Relaxed structures from a DFT study of CH2OH adsorbed on Ru(0001) precovered with 3.9 O per nm²

They can include metastable forms and reference structures, such as a clean host or a free molecule. Learned potentials proposed many of the starting structures, and made any amorphous part.

A slab (CH3O5Ru64), relaxed in rev-vdW-DF2 with the first 32 atoms held:
73
Lattice="10.8425 0 0 -5.4212 9.3898 0 0 0 22.5" pbc="T T F"
Ru 0 1.565 6
Ru 2.711 1.565 6
Ru 5.421 1.565 6
Ru 8.132 1.565 6
Ru -1.355 3.912 6
Ru 1.355 3.912 6
Ru 4.066 3.912 6
Ru 6.777 3.912 6
Ru -2.711 6.26 6
Ru 0 6.26 6
Ru 2.711 6.26 6
Ru 5.421 6.26 6
Ru -4.066 8.607 6
Ru -1.355 8.607 6
Ru 1.355 8.607 6
Ru 4.066 8.607 6
Ru 1.355 0.783 8.138
Ru 4.066 0.783 8.138
Ru 6.777 0.783 8.138
Ru 9.487 0.783 8.138
Ru 0 3.13 8.138
Ru 2.711 3.13 8.138
Ru 5.421 3.13 8.138
Ru 8.132 3.13 8.138
Ru -1.355 5.477 8.138
Ru 1.355 5.477 8.138
Ru 4.066 5.477 8.138
Ru 6.777 5.477 8.138
Ru -2.711 7.825 8.138
Ru 0 7.825 8.138
Ru 2.711 7.825 8.138
Ru 5.421 7.825 8.138
Ru -1.351 3.91 10.239
Ru 4.066 3.916 10.244
Ru -4.058 8.602 10.232
Ru 0.022 1.572 10.291
Ru 2.695 1.587 10.284
Ru 5.449 1.576 10.291
Ru 8.113 1.582 10.297
Ru 1.357 3.881 10.291
Ru 6.782 3.884 10.292
Ru -2.689 6.267 10.287
Ru -0.028 6.272 10.284
Ru 2.735 6.266 10.281
Ru 5.408 6.278 10.273
Ru -1.347 8.579 10.288
Ru 1.362 8.602 10.256
Ru 4.088 8.571 10.295
Ru 4.065 0.784 12.299
Ru 9.49 0.778 12.331
Ru 1.346 5.474 12.295
Ru 6.767 5.491 12.299
Ru 1.377 0.874 12.373
Ru 6.764 0.881 12.386
Ru 0.081 3.089 12.391
Ru 2.634 3.092 12.4
Ru 5.501 3.09 12.395
Ru 8.051 3.099 12.396
Ru 4.057 5.53 12.369
Ru -1.362 5.563 12.393
Ru -2.637 7.782 12.39
Ru -0.097 7.777 12.394
Ru 2.754 7.768 12.39
Ru 5.326 7.793 12.501
O -1.351 3.908 13.537
O 4.075 3.904 13.547
O 1.309 8.628 13.524
O -3.977 8.66 13.565
C 4.355 8.206 14.38
O 9.653 0.268 14.514
H 3.358 7.805 14.642
H -0.308 0.62 14.761
H 5.074 7.813 15.115

A slab (CH3O5Ru64), relaxed in rev-vdW-DF2 with the first 32 atoms held:
73
Lattice="10.8425 0 0 -5.4212 9.3898 0 0 0 22.5" pbc="T T F"
Ru 0 1.565 6
Ru 2.711 1.565 6
Ru 5.421 1.565 6
Ru 8.132 1.565 6
Ru -1.355 3.912 6
Ru 1.355 3.912 6
Ru 4.066 3.912 6
Ru 6.777 3.912 6
Ru -2.711 6.26 6
Ru 0 6.26 6
Ru 2.711 6.26 6
Ru 5.421 6.26 6
Ru -4.066 8.607 6
Ru -1.355 8.607 6
Ru 1.355 8.607 6
Ru 4.066 8.607 6
Ru 1.355 0.783 8.138
Ru 4.066 0.783 8.138
Ru 6.777 0.783 8.138
Ru 9.487 0.783 8.138
Ru 0 3.13 8.138
Ru 2.711 3.13 8.138
Ru 5.421 3.13 8.138
Ru 8.132 3.13 8.138
Ru -1.355 5.477 8.138
Ru 1.355 5.477 8.138
Ru 4.066 5.477 8.138
Ru 6.777 5.477 8.138
Ru -2.711 7.825 8.138
Ru 0 7.825 8.138
Ru 2.711 7.825 8.138
Ru 5.421 7.825 8.138
Ru -1.35 3.911 10.234
Ru 4.07 3.916 10.24
Ru -4.052 8.594 10.243
Ru -1.352 8.592 10.246
Ru 0.007 1.576 10.294
Ru 2.715 1.58 10.301
Ru 5.431 1.572 10.286
Ru 8.129 1.585 10.271
Ru 1.357 3.889 10.297
Ru 6.781 3.893 10.294
Ru -2.696 6.28 10.299
Ru -0.019 6.273 10.276
Ru 2.732 6.256 10.265
Ru 5.404 6.277 10.282
Ru 1.35 8.595 10.288
Ru 4.09 8.584 10.267
Ru 6.801 0.84 12.315
Ru 9.456 0.772 12.321
Ru 1.341 5.53 12.302
Ru 6.776 5.507 12.308
Ru 4.101 0.808 12.371
Ru 1.348 0.865 12.377
Ru 0.084 3.095 12.398
Ru 2.641 3.073 12.403
Ru 5.496 3.073 12.392
Ru 8.047 3.104 12.388
Ru -1.366 5.506 12.372
Ru 4.06 5.502 12.365
Ru -2.713 7.773 12.447
Ru 0.043 7.769 12.393
Ru 2.72 7.793 12.356
Ru 5.332 7.78 12.483
O -1.351 3.889 13.546
O 4.072 3.887 13.551
O -1.263 8.637 13.598
O -4.102 8.702 13.618
C 4.081 8.135 14.2
H 2.96 7.885 14.306
O 9.566 0.174 14.495
H 10.493 0.367 14.757
H 4.532 7.554 15.02

A slab (CH3O5Ru64), relaxed in rev-vdW-DF2 with the first 32 atoms held:
73
Lattice="10.8425 0 0 -5.4212 9.3898 0 0 0 22.5" pbc="T T F"
Ru 0 1.565 6
Ru 2.711 1.565 6
Ru 5.421 1.565 6
Ru 8.132 1.565 6
Ru -1.355 3.912 6
Ru 1.355 3.912 6
Ru 4.066 3.912 6
Ru 6.777 3.912 6
Ru -2.711 6.26 6
Ru 0 6.26 6
Ru 2.711 6.26 6
Ru 5.421 6.26 6
Ru -4.066 8.607 6
Ru -1.355 8.607 6
Ru 1.355 8.607 6
Ru 4.066 8.607 6
Ru 1.355 0.783 8.138
Ru 4.066 0.783 8.138
Ru 6.777 0.783 8.138
Ru 9.487 0.783 8.138
Ru 0 3.13 8.138
Ru 2.711 3.13 8.138
Ru 5.421 3.13 8.138
Ru 8.132 3.13 8.138
Ru -1.355 5.477 8.138
Ru 1.355 5.477 8.138
Ru 4.066 5.477 8.138
Ru 6.777 5.477 8.138
Ru -2.711 7.825 8.138
Ru 0 7.825 8.138
Ru 2.711 7.825 8.138
Ru 5.421 7.825 8.138
Ru 6.789 3.905 10.237
Ru 0.006 6.267 10.243
Ru -1.338 8.604 10.25
Ru 4.071 8.605 10.235
Ru -0.014 1.547 10.263
Ru 2.726 1.561 10.259
Ru 5.402 1.579 10.29
Ru 8.143 1.575 10.29
Ru -1.364 3.905 10.297
Ru 1.363 3.917 10.279
Ru 4.081 3.9 10.271
Ru -2.718 6.258 10.312
Ru 2.691 6.268 10.285
Ru 5.437 6.267 10.298
Ru -4.071 8.598 10.285
Ru 1.345 8.579 10.304
Ru 6.756 0.765 12.31
Ru -0.011 3.077 12.349
Ru 2.775 3.144 12.307
Ru 4.011 5.45 12.313
Ru 9.442 0.84 12.366
Ru 1.355 0.855 12.356
Ru 4.066 0.862 12.385
Ru 5.348 3.088 12.393
Ru 8.207 3.084 12.388
Ru -1.356 5.445 12.375
Ru 1.418 5.454 12.39
Ru 6.787 5.561 12.397
Ru -2.802 7.807 12.4
Ru 0.062 7.83 12.45
Ru 2.68 7.811 12.372
Ru 5.496 7.772 12.402
O 6.783 3.908 13.529
O 0.022 6.153 13.621
O 4.082 8.6 13.551
O -1.436 8.657 13.571
C 1.033 1.337 14.402
O 0.326 2.636 14.498
H 0.96 3.325 14.786
H 0.354 0.601 14.854
H 1.972 1.398 14.972

A slab (CH3O5Ru64), relaxed in rev-vdW-DF2 with the first 32 atoms held:
73
Lattice="10.8425 0 0 -5.4212 9.3898 0 0 0 22.5" pbc="T T F"
Ru 0 1.565 6
Ru 2.711 1.565 6
Ru 5.421 1.565 6
Ru 8.132 1.565 6
Ru -1.355 3.912 6
Ru 1.355 3.912 6
Ru 4.066 3.912 6
Ru 6.777 3.912 6
Ru -2.711 6.26 6
Ru 0 6.26 6
Ru 2.711 6.26 6
Ru 5.421 6.26 6
Ru -4.066 8.607 6
Ru -1.355 8.607 6
Ru 1.355 8.607 6
Ru 4.066 8.607 6
Ru 1.355 0.783 8.138
Ru 4.066 0.783 8.138
Ru 6.777 0.783 8.138
Ru 9.487 0.783 8.138
Ru 0 3.13 8.138
Ru 2.711 3.13 8.138
Ru 5.421 3.13 8.138
Ru 8.132 3.13 8.138
Ru -1.355 5.477 8.138
Ru 1.355 5.477 8.138
Ru 4.066 5.477 8.138
Ru 6.777 5.477 8.138
Ru -2.711 7.825 8.138
Ru 0 7.825 8.138
Ru 2.711 7.825 8.138
Ru 5.421 7.825 8.138
Ru -1.349 3.915 10.247
Ru -4.047 8.602 10.236
Ru 0.018 1.573 10.291
Ru 2.7 1.578 10.261
Ru 5.436 1.565 10.272
Ru 8.112 1.569 10.295
Ru 1.353 3.893 10.27
Ru 4.07 3.914 10.274
Ru 6.78 3.903 10.28
Ru -2.696 6.264 10.255
Ru -0.024 6.263 10.294
Ru 2.72 6.262 10.273
Ru 5.423 6.272 10.276
Ru -1.356 8.588 10.295
Ru 1.359 8.6 10.252
Ru 4.075 8.575 10.295
Ru 4.05 0.807 12.302
Ru 9.482 0.781 12.329
Ru 2.689 3.131 12.329
Ru 5.453 3.13 12.334
Ru 1.362 5.445 12.306
Ru 4.07 5.458 12.327
Ru 1.369 0.875 12.363
Ru 6.744 0.885 12.383
Ru 0.085 3.083 12.382
Ru 8.061 3.065 12.384
Ru 6.691 5.435 12.393
Ru -1.342 5.519 12.447
Ru -2.662 7.818 12.435
Ru -0.068 7.797 12.382
Ru 2.743 7.768 12.402
Ru 5.314 7.82 12.458
O 1.292 8.643 13.531
O -1.333 3.805 13.556
O -2.827 6.19 13.645
O -4.048 8.714 13.581
C 4.278 8.145 14.321
O 9.617 0.202 14.511
H 3.269 7.753 14.577
H 10.512 0.513 14.765
H 4.977 7.695 15.043

A slab (CH3O5Ru64), relaxed in rev-vdW-DF2 with the first 32 atoms held:
73
Lattice="10.8425 0 0 -5.4212 9.3898 0 0 0 22.5" pbc="T T F"
Ru 0 1.565 6
Ru 2.711 1.565 6
Ru 5.421 1.565 6
Ru 8.132 1.565 6
Ru -1.355 3.912 6
Ru 1.355 3.912 6
Ru 4.066 3.912 6
Ru 6.777 3.912 6
Ru -2.711 6.26 6
Ru 0 6.26 6
Ru 2.711 6.26 6
Ru 5.421 6.26 6
Ru -4.066 8.607 6
Ru -1.355 8.607 6
Ru 1.355 8.607 6
Ru 4.066 8.607 6
Ru 1.355 0.783 8.138
Ru 4.066 0.783 8.138
Ru 6.777 0.783 8.138
Ru 9.487 0.783 8.138
Ru 0 3.13 8.138
Ru 2.711 3.13 8.138
Ru 5.421 3.13 8.138
Ru 8.132 3.13 8.138
Ru -1.355 5.477 8.138
Ru 1.355 5.477 8.138
Ru 4.066 5.477 8.138
Ru 6.777 5.477 8.138
Ru -2.711 7.825 8.138
Ru 0 7.825 8.138
Ru 2.711 7.825 8.138
Ru 5.421 7.825 8.138
Ru -1.351 3.912 10.233
Ru 4.068 3.912 10.237
Ru 5.407 6.256 10.249
Ru -1.342 8.596 10.244
Ru 0.005 1.584 10.268
Ru 2.715 1.583 10.284
Ru 5.433 1.574 10.312
Ru 8.131 1.579 10.303
Ru 1.359 3.892 10.292
Ru 6.78 3.897 10.304
Ru -2.696 6.267 10.281
Ru -0.022 6.28 10.298
Ru 2.745 6.264 10.284
Ru -4.062 8.59 10.278
Ru 1.356 8.593 10.255
Ru 4.073 8.585 10.264
Ru 1.355 0.843 12.299
Ru 9.526 0.761 12.324
Ru 1.348 5.5 12.302
Ru 6.783 5.557 12.31
Ru 4.035 0.802 12.374
Ru 6.797 0.874 12.398
Ru 0.087 3.104 12.387
Ru 2.649 3.093 12.391
Ru 5.496 3.079 12.404
Ru 8.047 3.107 12.405
Ru -1.354 5.505 12.376
Ru 4.059 5.566 12.384
Ru -2.745 7.776 12.385
Ru -0.029 7.773 12.443
Ru 2.762 7.771 12.368
Ru 5.417 7.85 12.42
O 4.082 3.921 13.535
O -1.347 3.889 13.556
O -1.45 8.646 13.62
O 1.448 8.652 13.563
C 5.126 8.491 14.438
O 9.75 0.35 14.467
H -0.554 1.073 14.846
H 4.527 7.739 14.969
H -4.766 8.664 14.963

A slab (O4Ru64), relaxed in rev-vdW-DF2 with the first 32 atoms held:
68
Lattice="10.8425 0 0 -5.4212 9.3898 0 0 0 22.5" pbc="T T F"
Ru 0 1.565 6
Ru 2.711 1.565 6
Ru 5.421 1.565 6
Ru 8.132 1.565 6
Ru -1.355 3.912 6
Ru 1.355 3.912 6
Ru 4.066 3.912 6
Ru 6.777 3.912 6
Ru -2.711 6.26 6
Ru 0 6.26 6
Ru 2.711 6.26 6
Ru 5.421 6.26 6
Ru -4.066 8.607 6
Ru -1.355 8.607 6
Ru 1.355 8.607 6
Ru 4.066 8.607 6
Ru 1.355 0.783 8.138
Ru 4.066 0.783 8.138
Ru 6.777 0.783 8.138
Ru 9.487 0.783 8.138
Ru 0 3.13 8.138
Ru 2.711 3.13 8.138
Ru 5.421 3.13 8.138
Ru 8.132 3.13 8.138
Ru -1.355 5.477 8.138
Ru 1.355 5.477 8.138
Ru 4.066 5.477 8.138
Ru 6.777 5.477 8.138
Ru -2.711 7.825 8.138
Ru 0 7.825 8.138
Ru 2.711 7.825 8.138
Ru 5.421 7.825 8.138
Ru -1.349 3.908 10.241
Ru 4.073 3.909 10.241
Ru -4.059 8.604 10.241
Ru 1.362 8.603 10.24
Ru 0.025 1.575 10.294
Ru 2.687 1.58 10.291
Ru 5.447 1.576 10.294
Ru 8.108 1.579 10.29
Ru 1.36 3.885 10.294
Ru 6.78 3.885 10.294
Ru -2.685 6.27 10.293
Ru -0.024 6.274 10.29
Ru 2.736 6.271 10.294
Ru 5.397 6.275 10.29
Ru -1.351 8.581 10.294
Ru 4.071 8.58 10.295
Ru 4.064 0.785 12.303
Ru 9.484 0.783 12.304
Ru 1.354 5.478 12.303
Ru 6.775 5.479 12.303
Ru 1.354 0.869 12.396
Ru 6.775 0.868 12.396
Ru 0.083 3.082 12.397
Ru 2.636 3.089 12.398
Ru 5.504 3.081 12.398
Ru 8.056 3.088 12.397
Ru -1.358 5.563 12.396
Ru 4.064 5.564 12.398
Ru -2.629 7.777 12.398
Ru -0.076 7.782 12.396
Ru 2.794 7.777 12.398
Ru 5.346 7.783 12.397
O -1.349 3.909 13.533
O 4.073 3.91 13.533
O -4.061 8.604 13.534
O 1.362 8.604 13.533
